Relaxed structures: Fd-3m LiGa(100) on Fm-3m Au(100)

4 cells of LiGa(100) on 9 of Au(100), with [01-1] along [011]; the film is strained by +0.5% and +0.5% in the plane and −0.3% along its normal. The learned potential PET-MAD placed the film on the substrate, for up to three pairs of terminations. DFT then relaxed up to 6 Å on each side of the interface, with the rest of the substrate held and the rest of the film rigid, and the same atoms of each slab alone.

The interface (54 Au, 32 Ga and 32 Li atoms), relaxed in r2SCAN+rVV10:
118
Lattice="8.722 0 0 0 8.722 0 0 0 38.4" pbc="T T F"
Au 1.456 1.448 7.407
Au 4.364 1.448 7.407
Au 7.271 1.448 7.407
Au 1.456 4.355 7.407
Au 4.364 4.355 7.407
Au 7.271 4.355 7.407
Au 1.456 7.262 7.407
Au 4.364 7.262 7.407
Au 7.271 7.262 7.407
Au 0.001 2.9 9.444
Au 2.908 2.9 9.444
Au 5.816 2.9 9.444
Au 0.001 5.807 9.444
Au 2.908 5.807 9.444
Au 5.816 5.807 9.444
Au 0.001 8.715 9.444
Au 2.908 8.715 9.444
Au 5.816 8.715 9.444
Au 1.46 1.457 11.512
Au 4.368 1.457 11.512
Au 7.275 1.457 11.512
Au 1.46 4.364 11.512
Au 4.368 4.364 11.512
Au 7.275 4.364 11.512
Au 1.46 7.271 11.512
Au 4.368 7.271 11.512
Au 7.275 7.271 11.512
Au 2.93 0.003 13.542
Au 8.714 0.003 13.542
Au 2.93 2.91 13.542
Au 8.713 2.91 13.542
Au 2.934 5.817 13.548
Au 8.71 5.817 13.548
Au 5.822 0.007 13.587
Au 5.822 2.905 13.588
Au 5.822 5.817 13.556
Au 1.46 4.331 15.521
Au 1.461 7.301 15.52
Au 1.461 1.455 15.599
Au 4.317 1.453 15.622
Au 7.326 1.454 15.621
Au 4.393 4.389 15.649
Au 4.393 7.24 15.648
Au 7.252 7.239 15.65
Au 7.252 4.391 15.652
Au 5.822 0.023 17.605
Au 5.822 2.877 17.604
Au 0.056 5.816 17.567
Au 2.869 5.814 17.561
Au 0.013 2.921 17.721
Au 2.907 2.921 17.72
Au 0.015 8.708 17.718
Au 2.906 8.705 17.72
Au 5.821 5.809 18.208
Li 4.297 1.449 19.323
Li 7.346 1.448 19.326
Ga 1.458 4.183 19.523
Ga 1.456 7.436 19.522
Li 1.462 1.45 19.663
Ga 5.819 3.778 19.912
Li 3.784 5.804 19.852
Li 7.855 5.801 19.855
Ga 5.82 7.837 19.909
Ga 3.61 3.606 21.226
Ga 8.028 3.605 21.227
Ga 3.611 8.004 21.224
Ga 8.027 8.003 21.226
Li 5.818 1.446 21.48
Li 1.459 5.81 21.529
Li 5.819 5.809 21.478
Li 1.458 8.239 22.645
Ga 3.514 1.443 22.75
Li 1.457 3.379 22.651
Ga 8.122 1.443 22.751
Li 5.819 3.644 22.868
Ga 3.638 5.803 22.896
Ga 8 5.803 22.896
Li 5.819 7.969 22.868
Ga 5.818 1.444 24.35
Ga 1.457 1.444 24.447
Li 3.59 3.587 24.37
Li 8.048 3.587 24.37
Ga 1.458 5.805 24.365
Ga 5.819 5.805 24.41
Li 3.588 8.019 24.368
Li 8.049 8.018 24.369
Li 3.637 1.442 25.981
Li 7.998 1.442 25.981
Ga 1.458 3.624 25.96
Ga 5.819 3.624 25.96
Li 3.637 5.803 25.981
Li 7.998 5.803 25.981
Ga 1.458 7.985 25.96
Ga 5.819 7.985 25.96
Li 1.457 1.443 27.529
Li 5.818 1.443 27.529
Ga 3.641 3.623 27.506
Ga 8.002 3.623 27.506
Li 1.457 5.804 27.529
Li 5.818 5.804 27.529
Ga 3.641 7.984 27.506
Ga 8.002 7.984 27.506
Ga 3.64 1.443 29.119
Ga 8.001 1.443 29.119
Li 1.466 3.624 29.07
Li 5.827 3.624 29.07
Ga 3.64 5.804 29.119
Ga 8.001 5.804 29.119
Li 1.466 7.985 29.07
Li 5.827 7.985 29.07
Ga 1.461 1.445 30.609
Ga 5.822 1.445 30.609
Ga 1.461 5.806 30.609
Ga 5.822 5.806 30.609
Li 3.642 3.622 31.023
Li 8.004 3.622 31.023
Li 3.642 7.983 31.023
Li 8.004 7.983 31.023

The strained slab of Fd-3m LiGa(100) alone (32 Ga and 32 Li atoms), relaxed in r2SCAN+rVV10:
64
Lattice="8.722 0 0 0 8.722 0 0 0 25.6" pbc="T T F"
Li 3.638 1.437 6.858
Li 7.999 1.437 6.858
Li 3.638 5.798 6.858
Li 7.999 5.798 6.858
Ga 1.457 3.618 7.341
Ga 5.818 3.618 7.341
Ga 1.457 7.979 7.341
Ga 5.818 7.979 7.341
Ga 3.638 3.617 8.811
Ga 7.999 3.617 8.811
Ga 3.638 7.978 8.811
Ga 7.999 7.978 8.811
Li 1.457 1.438 8.872
Li 5.818 1.438 8.872
Li 1.457 5.799 8.872
Li 5.818 5.799 8.872
Li 1.457 3.618 10.379
Li 5.818 3.618 10.379
Li 1.457 7.979 10.379
Li 5.818 7.979 10.379
Ga 3.637 1.437 10.451
Ga 7.998 1.437 10.451
Ga 3.637 5.798 10.451
Ga 7.998 5.798 10.451
Ga 1.456 1.437 11.986
Ga 5.817 1.437 11.986
Li 3.637 3.617 12.01
Li 7.998 3.617 12.01
Ga 1.456 5.798 11.986
Ga 5.817 5.798 11.986
Li 3.637 7.978 12.01
Li 7.998 7.978 12.01
Li 3.635 1.437 13.581
Li 7.996 1.437 13.581
Ga 1.457 3.618 13.561
Ga 5.818 3.618 13.561
Li 3.635 5.798 13.581
Li 7.996 5.798 13.581
Ga 1.457 7.979 13.561
Ga 5.818 7.979 13.561
Li 1.455 1.437 15.13
Li 5.816 1.437 15.13
Ga 3.639 3.617 15.107
Ga 8 3.617 15.107
Li 1.455 5.798 15.13
Li 5.816 5.798 15.13
Ga 3.639 7.978 15.107
Ga 8 7.978 15.107
Ga 3.638 1.437 16.72
Ga 8 1.437 16.72
Li 1.465 3.618 16.67
Li 5.826 3.618 16.67
Ga 3.638 5.798 16.72
Ga 8 5.798 16.72
Li 1.465 7.979 16.67
Li 5.826 7.979 16.67
Ga 1.459 1.439 18.21
Ga 5.82 1.439 18.21
Ga 1.459 5.8 18.21
Ga 5.82 5.8 18.21
Li 3.641 3.616 18.623
Li 8.002 3.616 18.623
Li 3.641 7.977 18.623
Li 8.002 7.977 18.623
